Relaxed surfaces of MoCo (P21/m)

Miller indices refer to the conventional cell with roughly a = 2.6 Å, b = 4.3 Å, c = 9.5 Å, beta = 96.1°. A slab's termination, or an adsorbate's site, needn't be the most stable one. Unless it was free, the lattice is the bulk crystal's, which may come from another functional.

A (001) slab (8 Co and 8 Mo atoms, net moment 0.1 μB), relaxed in PBEsol with the first 8 atoms held:
16
Lattice="2.5992 0 0 0 4.1708 0 0 0 32.0477" pbc="T T F"
Mo 0.906 1.043 11.657
Mo 0.083 3.128 12.949
Mo 1.944 1.043 14.422
Co 0.788 3.128 15.324
Co 0.709 1.043 16.724
Co 2.075 3.128 17.316
Co 1.996 1.043 18.716
Mo 0.839 3.128 19.618
Co 1.483 1.043 7.37
Co 0.249 3.128 7.897
Co 0.179 1.043 9.28
Mo 1.64 3.128 10.179
Mo 0.106 1.043 21.106
Mo 1.843 3.128 22.386
Mo 1.191 1.043 23.862
Co 0.162 3.128 24.592

A (010) slab (24 Co and 24 Mo atoms), relaxed in PBEsol:
48
Lattice="2.5992 0 0 -0.9894 18.8672 0 0 0 25.0069" pbc="T T F"
Mo 1.782 0.617 7.197
Mo -0.012 10.051 7.197
Co 0.955 3.012 7.349
Mo 0.948 7.341 7.349
Co 1.76 12.446 7.349
Mo -0.846 16.774 7.349
Co 2.298 5.021 7.518
Co 0.504 14.455 7.518
Mo 2.426 2.092 9.32
Mo 1.721 8.816 9.272
Mo 0.632 11.525 9.32
Mo -0.074 18.25 9.272
Co 1.073 4.407 9.449
Co -0.207 6.43 9.434
Co -0.722 13.84 9.449
Co 0.598 15.864 9.434
Mo 1.723 0.63 11.433
Mo -0.071 10.064 11.433
Co 0.994 2.998 11.461
Co 2.313 5.028 11.493
Mo 0.964 7.355 11.483
Co 1.798 12.431 11.461
Co 0.519 14.461 11.493
Mo -0.831 16.789 11.483
Mo 2.44 2.078 13.524
Co 1.091 4.406 13.514
Co -0.189 6.436 13.545
Mo 0.646 11.512 13.524
Co -0.703 13.84 13.514
Co 0.616 15.87 13.545
Mo 1.681 8.803 13.574
Mo -0.114 18.237 13.574
Co 1.012 3.003 15.573
Co 2.332 5.027 15.558
Co 1.817 12.437 15.573
Co 0.537 14.46 15.558
Mo 1.683 0.618 15.734
Mo 0.978 7.342 15.687
Mo -0.111 10.051 15.734
Mo -0.817 16.776 15.687
Co 1.106 4.412 17.489
Co -0.688 13.846 17.489
Mo 2.456 2.093 17.658
Co -0.151 6.421 17.658
Mo 0.662 11.526 17.658
Co 0.654 15.855 17.658
Mo 1.622 8.816 17.81
Mo -0.172 18.25 17.81

A (11-2) slab (40 Co and 40 Mo atoms), relaxed in PBEsol:
80
Lattice="4.9144 0 0 0.2669 20.2875 0 0 0 23.5184" pbc="T T F"
Mo 2.147 1.393 7.53
Mo 4.356 2.999 7.549
Co 1.807 3.909 7.524
Mo 4.738 11.537 7.53
Mo 2.032 13.143 7.549
Co 4.397 14.053 7.524
Mo 4.892 0.192 7.583
Mo 2.568 10.336 7.583
Co 1.178 6.239 7.835
Mo 0.389 8.745 7.841
Co 3.769 16.382 7.835
Mo 2.979 18.889 7.841
Co 3.625 5.666 7.934
Co 1.301 15.81 7.934
Co 2.893 7.912 8.133
Co 0.569 18.056 8.133
Co 0.443 4.744 9.449
Co 3.033 14.888 9.449
Mo 3.519 0.95 9.639
Mo 0.82 2.285 9.573
Mo 3.01 3.841 9.574
Mo 1.196 11.093 9.639
Mo 3.41 12.429 9.573
Mo 0.686 13.985 9.574
Co 4.636 7.023 9.678
Co 2.312 17.167 9.678
Mo 3.903 9.59 9.764
Mo 1.58 19.733 9.764
Co 2.249 6.405 9.911
Co 4.84 16.549 9.911
Co 1.506 8.655 10.092
Co 4.097 18.799 10.092
Co 3.994 5.531 11.445
Co 1.67 15.675 11.445
Co 3.293 7.832 11.645
Co 0.969 17.976 11.645
Mo 4.354 3.086 11.733
Mo 1.622 4.606 11.678
Mo 2.03 13.23 11.733
Mo 4.213 14.75 11.678
Mo 4.873 0.259 11.84
Mo 2.141 1.779 11.785
Mo 2.549 10.403 11.84
Mo 4.732 11.923 11.785
Co 0.878 7.177 11.873
Co 3.469 17.321 11.873
Co 0.177 9.478 12.073
Co 2.768 19.622 12.073
Co 2.665 6.354 13.426
Co 0.341 16.498 13.426
Co 1.922 8.604 13.607
Co 4.512 18.748 13.607
Mo 0.268 5.419 13.755
Co 4.45 7.986 13.84
Mo 2.858 15.563 13.755
Co 2.126 18.13 13.84
Mo 3.485 1.024 13.944
Mo 0.761 2.58 13.946
Mo 2.976 3.916 13.88
Mo 1.161 11.168 13.944
Mo 3.351 12.724 13.946
Mo 0.652 14.059 13.88
Co 1.138 0.121 14.069
Co 3.729 10.265 14.069
Co 1.278 7.097 15.385
Co 3.869 17.241 15.385
Co 0.546 9.343 15.585
Co 3.137 19.487 15.585
Mo 3.783 6.264 15.677
Co 2.993 8.77 15.683
Mo 1.459 16.408 15.677
Co 0.669 18.914 15.683
Mo 1.603 4.673 15.935
Mo 4.194 14.817 15.935
Co 4.688 0.956 15.995
Mo 2.139 1.866 15.97
Mo 4.348 3.472 15.988
Co 2.364 11.1 15.995
Mo 4.73 12.01 15.97
Mo 2.024 13.616 15.988

A (102) slab (40 Co and 40 Mo atoms), relaxed in PBEsol:
80
Lattice="4.1708 0 0 0 22.3636 0 0 0 24.0732" pbc="T T F"
Co 3.128 1.637 7.504
Co 3.128 12.819 7.504
Co 3.128 4.041 7.606
Mo 3.128 6.755 7.562
Mo 1.043 8.362 7.63
Mo 3.128 9.88 7.576
Co 3.128 15.223 7.606
Mo 3.128 17.937 7.562
Mo 1.043 19.544 7.63
Mo 3.128 21.062 7.576
Mo 1.043 0.342 7.864
Mo 1.043 11.524 7.864
Co 1.043 5.295 7.95
Co 1.043 16.477 7.95
Co 1.043 2.875 8.125
Co 1.043 14.057 8.125
Co 3.128 0.266 9.534
Co 3.128 11.448 9.534
Co 3.128 2.649 9.604
Co 3.128 13.831 9.604
Mo 3.128 5.306 9.721
Mo 3.128 16.488 9.721
Mo 1.043 6.928 9.794
Mo 3.128 8.478 9.761
Mo 1.043 18.11 9.794
Mo 3.128 19.66 9.761
Mo 1.043 10.088 9.945
Mo 1.043 21.27 9.945
Co 1.043 1.489 10.239
Co 1.043 3.902 10.214
Co 1.043 12.671 10.239
Co 1.043 15.084 10.214
Co 3.128 1.29 11.712
Co 3.128 10.073 11.689
Co 3.128 12.472 11.712
Co 3.128 21.255 11.689
Mo 3.128 3.913 11.941
Mo 3.128 15.095 11.941
Mo 3.128 7.057 12.014
Mo 3.128 18.239 12.014
Mo 1.043 5.538 12.06
Mo 1.043 8.682 12.132
Mo 1.043 16.72 12.06
Mo 1.043 19.864 12.132
Co 1.043 0.123 12.361
Co 1.043 2.522 12.384
Co 1.043 11.305 12.361
Co 1.043 13.704 12.384
Co 3.128 11.106 13.834
Co 3.128 22.288 13.834
Co 3.128 8.693 13.859
Co 3.128 19.875 13.859
Mo 3.128 2.507 14.128
Mo 3.128 13.689 14.128
Mo 1.043 4.117 14.313
Mo 3.128 5.667 14.279
Mo 1.043 15.299 14.313
Mo 3.128 16.849 14.279
Mo 1.043 7.289 14.352
Mo 1.043 18.471 14.352
Co 1.043 1.148 14.539
Co 1.043 9.946 14.469
Co 1.043 12.329 14.539
Co 1.043 21.128 14.469
Co 3.128 9.72 15.948
Co 3.128 20.902 15.948
Co 3.128 7.301 16.123
Co 3.128 18.482 16.123
Mo 3.128 1.072 16.21
Mo 3.128 12.253 16.21
Mo 3.128 4.233 16.444
Mo 3.128 15.415 16.444
Mo 1.043 2.715 16.497
Mo 1.043 5.84 16.512
Co 1.043 8.554 16.467
Mo 1.043 13.897 16.497
Mo 1.043 17.022 16.512
Co 1.043 19.736 16.467
Co 1.043 10.958 16.569
Co 1.043 22.14 16.569

A (10-2) slab (40 Co and 40 Mo atoms), relaxed in PBEsol:
80
Lattice="4.1708 0 0 0 20.8131 0 0 0 25.5219" pbc="T T F"
Mo 1.043 0.901 7.36
Mo 1.043 11.308 7.36
Mo 1.043 8.471 7.538
Mo 1.043 18.877 7.538
Co 1.043 3.657 7.847
Co 1.043 14.063 7.847
Co 1.043 5.978 8.079
Co 1.043 16.385 8.079
Co 3.128 2.455 8.218
Co 3.128 12.861 8.218
Mo 3.128 10.328 8.466
Mo 3.128 20.734 8.466
Co 3.128 4.807 8.639
Co 3.128 15.213 8.639
Mo 3.128 7.425 8.726
Mo 3.128 17.831 8.726
Mo 1.043 1.92 9.603
Mo 1.043 12.327 9.603
Mo 1.043 9.435 9.776
Mo 1.043 19.841 9.776
Co 1.043 4.657 10.044
Co 1.043 15.064 10.044
Co 1.043 7.008 10.299
Co 1.043 17.414 10.299
Co 3.128 3.434 10.577
Co 3.128 13.841 10.577
Mo 3.128 0.956 10.919
Co 3.128 5.83 10.913
Mo 3.128 11.362 10.919
Co 3.128 16.236 10.913
Mo 3.128 8.461 11.135
Mo 3.128 18.868 11.135
Mo 1.043 3.045 12.029
Mo 1.043 13.451 12.029
Mo 1.043 0.136 12.222
Mo 1.043 10.542 12.222
Co 1.043 5.726 12.312
Co 1.043 16.133 12.312
Co 1.043 8.09 12.607
Co 1.043 18.496 12.607
Co 3.128 4.511 12.915
Co 3.128 14.918 12.915
Co 3.128 6.875 13.21
Co 3.128 17.282 13.21
Mo 3.128 2.059 13.3
Mo 3.128 12.465 13.3
Mo 3.128 9.556 13.493
Mo 3.128 19.963 13.493
Mo 1.043 4.14 14.387
Mo 1.043 14.546 14.387
Mo 1.043 1.239 14.603
Co 1.043 6.772 14.609
Mo 1.043 11.645 14.603
Co 1.043 17.178 14.609
Co 1.043 9.167 14.945
Co 1.043 19.574 14.945
Co 3.128 5.593 15.223
Co 3.128 16 15.223
Co 3.128 7.944 15.478
Co 3.128 18.351 15.478
Mo 3.128 3.167 15.746
Mo 3.128 13.573 15.746
Mo 3.128 0.275 15.919
Mo 3.128 10.681 15.919
Mo 1.043 5.176 16.796
Mo 1.043 15.583 16.796
Co 1.043 7.795 16.883
Co 1.043 18.201 16.883
Mo 1.043 2.273 17.056
Mo 1.043 12.68 17.056
Co 1.043 10.147 17.304
Co 1.043 20.553 17.304
Co 3.128 6.623 17.443
Co 3.128 17.029 17.443
Co 3.128 8.945 17.675
Co 3.128 19.351 17.675
Mo 3.128 4.13 17.984
Mo 3.128 14.537 17.984
Mo 3.128 1.294 18.162
Mo 3.128 11.7 18.162

A (014) slab (48 Co and 48 Mo atoms), relaxed in PBEsol:
96
Lattice="2.5992 0 0 -0.9894 38.3311 0 0 0 25.4543" pbc="T T F"
Mo -0.055 18.147 7.338
Mo 0.75 37.312 7.338
Co 0.151 1.414 7.533
Co 0.297 4.048 7.521
Mo 1.771 15.597 7.487
Co 0.956 20.579 7.533
Co 1.101 23.214 7.521
Mo -0.024 34.763 7.487
Mo 1.019 13.134 7.579
Mo -0.775 32.299 7.579
Co 1.528 8.555 7.804
Co -0.266 27.721 7.804
Co 1.496 6.139 7.981
Mo 0.182 10.73 8.036
Co -0.299 25.305 7.981
Mo 0.987 29.895 8.036
Mo 1.667 2.801 9.301
Mo -0.128 21.967 9.301
Mo 0.964 0.183 9.461
Co 0.238 7.587 9.525
Mo 1.769 19.349 9.461
Co 1.043 26.752 9.525
Co 0.181 5.108 9.649
Mo 0.93 16.839 9.582
Co 0.985 24.274 9.649
Mo -0.864 36.004 9.582
Co 1.528 12.065 9.806
Mo 0.168 14.285 9.837
Co -0.266 31.231 9.806
Mo 0.973 33.451 9.837
Co 1.501 9.638 10.033
Co -0.293 28.804 10.033
Mo 1.628 6.429 11.505
Mo -0.167 25.594 11.505
Mo 0.088 1.385 11.631
Mo 0.914 3.854 11.637
Co 0.242 11.163 11.585
Mo 0.893 20.551 11.631
Mo 1.719 23.019 11.637
Co 1.047 30.328 11.585
Co 1.598 15.701 11.685
Co -0.196 34.866 11.685
Co 0.187 8.676 11.779
Co 0.992 27.842 11.779
Mo 0.158 17.994 11.851
Mo 0.963 37.159 11.851
Co 1.511 13.255 11.968
Co -0.283 32.421 11.968
Co 0.283 14.776 13.487
Co 1.088 33.942 13.487
Mo 1.636 10.038 13.603
Mo -0.158 29.203 13.603
Co 0.803 0.19 13.676
Co 1.607 19.355 13.676
Mo 0.076 5.012 13.817
Mo 0.902 7.481 13.824
Co 0.196 12.331 13.77
Mo 0.881 24.178 13.817
Mo 1.706 26.646 13.824
Co 1.001 31.496 13.77
Mo 1.961 2.437 13.949
Co 1.552 16.869 13.87
Mo 0.167 21.603 13.949
Co -0.242 36.034 13.87
Co 0.293 18.393 15.422
Co 1.098 37.559 15.422
Mo 1.626 13.746 15.618
Co 0.266 15.966 15.649
Mo -0.168 32.912 15.618
Co 1.071 35.132 15.649
Co 0.809 3.758 15.806
Co 1.614 22.924 15.806
Co 0.752 1.279 15.929
Mo 0.864 11.193 15.873
Co 1.557 20.445 15.929
Mo 1.669 30.358 15.873
Mo 0.026 8.683 15.993
Mo 0.831 27.848 15.993
Mo 1.922 6.065 16.153
Mo 0.128 25.231 16.153
Mo 1.612 17.302 17.419
Mo -0.182 36.467 17.419
Co 2.093 2.727 17.473
Co 0.299 21.892 17.473
Co 2.06 0.311 17.651
Co 0.266 19.476 17.651
Co 0.693 4.818 17.933
Co 0.838 7.452 17.922
Mo 0.775 14.898 17.876
Co 1.498 23.983 17.933
Co 1.643 26.618 17.922
Mo 1.58 34.063 17.876
Mo 0.024 12.434 17.967
Mo 0.829 31.6 17.967
Mo 1.849 9.885 18.117
Mo 0.055 29.05 18.117

A (013) slab (40 Co and 40 Mo atoms), relaxed in PBEsol:
80
Lattice="2.5992 0 0 -0.9894 31.3401 0 0 0 26.3519" pbc="T T F"
Co 1.515 0.809 7.608
Co -0.295 14.103 7.559
Co -0.279 16.479 7.608
Co 0.51 29.773 7.559
Mo 1.046 5.353 7.944
Mo 1.851 21.023 7.944
Mo 0.178 2.915 8.09
Mo 0.983 18.585 8.09
Mo 1.772 7.803 8.188
Mo -0.023 23.473 8.188
Mo -0.06 10.366 8.395
Mo 0.745 26.036 8.395
Co 0.982 12.645 8.865
Co -0.812 28.316 8.865
Co 1.036 15.239 9.174
Co -0.758 30.91 9.174
Co 1.489 1.553 9.932
Co -0.305 17.223 9.932
Co 1.518 3.978 10.018
Co -0.277 19.648 10.018
Mo 0.171 6.16 10.342
Mo 0.976 21.83 10.342
Mo 0.939 8.709 10.44
Mo 1.744 24.379 10.44
Mo 1.783 11.187 10.708
Mo -0.011 26.858 10.708
Mo -0.149 13.769 10.904
Mo 0.656 29.439 10.904
Co 0.176 0.335 11.512
Co 0.981 16.005 11.512
Co 0.232 2.833 11.655
Co 1.037 18.503 11.655
Co 1.512 4.843 12.32
Co -0.282 20.513 12.32
Co 1.598 7.296 12.368
Co -0.196 22.966 12.368
Mo 0.163 9.525 12.864
Mo 0.968 25.195 12.864
Mo 0.887 12.097 13.025
Mo 1.692 27.767 13.025
Mo 1.712 14.545 13.327
Mo -0.082 30.215 13.327
Mo 1.631 1.447 13.488
Mo -0.163 17.117 13.488
Co 0.196 3.676 13.984
Co 0.282 6.129 14.032
Co 1.001 19.346 13.984
Co 1.087 21.799 14.032
Co 1.562 8.139 14.697
Co -0.232 23.81 14.697
Co 1.618 10.638 14.84
Co -0.176 26.308 14.84
Mo 0.149 12.873 15.448
Mo 0.954 28.543 15.448
Mo 0.816 15.455 15.644
Mo -0.978 31.125 15.644
Mo 0.855 2.263 15.912
Mo 1.66 17.934 15.912
Mo 1.623 4.812 16.01
Mo -0.171 20.482 16.01
Co 0.277 6.995 16.334
Co 1.082 22.665 16.334
Co 0.305 9.42 16.42
Co 1.11 25.09 16.42
Co 1.563 11.403 17.178
Co -0.231 27.073 17.178
Co 1.617 13.997 17.487
Co -0.177 29.667 17.487
Mo 1.855 0.606 17.957
Mo 0.06 16.276 17.957
Mo 0.023 3.17 18.164
Mo 0.827 18.84 18.164
Mo 1.617 8.057 18.261
Mo -0.178 23.727 18.261
Mo 0.748 5.62 18.408
Mo 1.553 21.29 18.408
Co 0.279 10.164 18.744
Co 1.084 25.834 18.744
Co 0.295 12.54 18.793
Co 1.099 28.21 18.793

A (11-1) slab (40 Co and 40 Mo atoms, net moment 0.2 μB), relaxed in PBEsol:
80
Lattice="4.9144 0 0 -1.898 19.1114 0 0 0 26.1336" pbc="T T F"
Mo 0.924 17.446 7.53
Mo -1.876 18.967 7.493
Mo 2.178 0.943 7.694
Co -1.498 16.524 7.659
Mo 4.389 2.476 8.072
Co 1.836 3.355 8.257
Co 0.23 15.233 8.883
Co 3.657 4.991 8.96
Co 1.184 5.547 8.984
Co 2.736 14.699 9.017
Mo 0.364 7.979 9.437
Mo 2.506 9.605 9.506
Mo -0.566 17.717 9.536
Co 2.874 7.127 9.577
Mo -0.25 10.881 9.702
Co 1.942 16.762 9.668
Mo 3.56 0.11 9.751
Mo 0.864 1.379 9.942
Mo 1.953 12.508 9.951
Co -0.534 13.347 10.085
Mo 3.044 2.899 10.251
Co 0.469 3.789 10.308
Co -0.289 5.971 10.943
Co -1.186 15.599 10.945
Co 1.276 14.932 11.005
Co 2.265 5.31 11.051
Mo 3.882 8.458 11.476
Co 1.492 7.47 11.641
Mo 1.159 9.957 11.626
Mo 3.366 11.29 11.842
Co 0.626 17.106 11.768
Mo 3.013 18.052 11.755
Mo 2.185 0.432 12.01
Mo 4.404 1.714 12.228
Mo 0.655 12.766 12.179
Co 3.038 13.717 12.223
Co 4.016 4.159 12.399
Mo 1.663 3.19 12.463
Co 3.277 6.356 13.02
Co 2.355 15.888 13.043
Co 0.894 5.66 13.114
Co -0.082 15.24 13.09
Co 0.155 7.858 13.735
Mo 2.508 8.826 13.671
Mo -0.233 10.302 13.905
Co -0.764 17.411 13.911
Mo 1.618 18.362 13.955
Mo 1.986 11.584 14.124
Mo 0.805 0.727 14.292
Mo -0.74 13.076 14.378
Co 1.647 14.022 14.365
Mo 3.012 2.06 14.507
Co 2.679 4.547 14.492
Mo 0.289 3.558 14.657
Co 1.906 6.707 15.083
Co 0.997 16.196 15.128
Co -0.455 6.046 15.191
Co -1.455 15.529 15.188
Co 3.702 8.227 15.825
Mo 1.127 9.118 15.883
Co 2.807 17.781 16.049
Mo 3.307 10.637 16.192
Mo 0.32 18.62 16.183
Mo 4.421 1.136 16.432
Mo 0.611 11.906 16.382
Co 0.332 14.366 16.466
Mo 1.665 2.412 16.627
Co 1.297 4.89 16.557
Mo 2.839 13.411 16.598
Mo 3.807 4.037 16.696
Co -0.463 16.429 17.116
Co 2.987 6.469 17.15
Co 0.514 7.025 17.173
Co 2.043 15.895 17.251
Co 2.335 8.662 17.877
Mo -0.218 9.541 18.062
Mo 1.993 11.074 18.439
Co -1.143 14.604 18.475
Mo -0.766 12.161 18.64
Mo 1.349 13.682 18.604

A (110) slab (40 Co and 40 Mo atoms), relaxed in PBEsol:
80
Lattice="4.9144 0 0 0.8514 18.9166 0 0 0 25.4134" pbc="T T F"
Co 4.335 6.159 7.595
Co 4.761 15.617 7.595
Mo 1.855 7.069 7.664
Mo 2.28 16.527 7.664
Mo 3.901 8.577 7.989
Mo 4.326 18.036 7.989
Mo 0.72 0.256 8.454
Mo 1.146 9.714 8.454
Co 3.683 4.099 8.575
Co 1.161 4.663 8.559
Co 4.109 13.557 8.575
Co 1.587 14.121 8.559
Mo 2.925 1.765 9.045
Mo 3.351 11.223 9.045
Co 0.43 2.562 9.364
Co 0.856 12.02 9.364
Co 2.873 5.986 9.62
Co 3.299 15.444 9.62
Mo 0.358 6.963 9.673
Mo 0.783 16.421 9.673
Mo 2.57 8.399 10.183
Mo 2.996 17.857 10.183
Co 2.232 3.91 10.562
Co 4.666 4.584 10.647
Co 2.657 13.368 10.562
Co 5.092 14.043 10.647
Mo 4.353 0.174 10.661
Mo 4.778 9.633 10.661
Mo 1.633 1.548 11.289
Mo 2.059 11.006 11.289
Co 4.008 2.468 11.522
Co 4.433 11.927 11.522
Co 1.552 5.875 11.746
Co 1.978 15.334 11.746
Mo 3.927 6.82 11.914
Mo 4.352 16.278 11.914
Mo 1.189 8.215 12.46
Mo 1.615 17.673 12.46
Co 0.878 3.765 12.664
Co 3.293 4.419 12.749
Co 1.304 13.223 12.664
Co 3.719 13.877 12.749
Mo 3.408 9.427 12.954
Mo 3.833 18.886 12.954
Mo 0.245 1.364 13.5
Mo 0.67 10.822 13.5
Co 2.619 2.308 13.667
Co 3.045 11.767 13.667
Co 5.078 5.715 13.892
Co 5.503 15.174 13.892
Mo 2.538 6.636 14.125
Mo 2.963 16.094 14.125
Co 4.42 3.599 14.766
Mo 4.733 8.009 14.753
Co 4.845 13.058 14.766
Mo 5.159 17.468 14.753
Co 1.94 4.274 14.852
Co 2.365 13.732 14.852
Mo 2.027 9.243 15.23
Mo 2.453 18.701 15.23
Mo 3.814 1.221 15.74
Mo 4.239 10.679 15.74
Co 1.298 2.198 15.794
Co 1.723 11.656 15.794
Co 3.741 5.622 16.049
Co 4.166 15.08 16.049
Mo 1.246 6.419 16.368
Mo 1.672 15.877 16.368
Co 0.488 4.085 16.839
Co 0.914 13.543 16.839
Co 3.01 3.521 16.854
Co 3.436 12.98 16.854
Mo 3.451 7.928 16.959
Mo 3.876 17.386 16.959
Mo 0.696 9.065 17.424
Mo 1.122 18.523 17.424
Mo 2.317 1.115 17.749
Mo 2.742 10.573 17.749
Co 4.75 2.025 17.819
Co 5.176 11.483 17.819
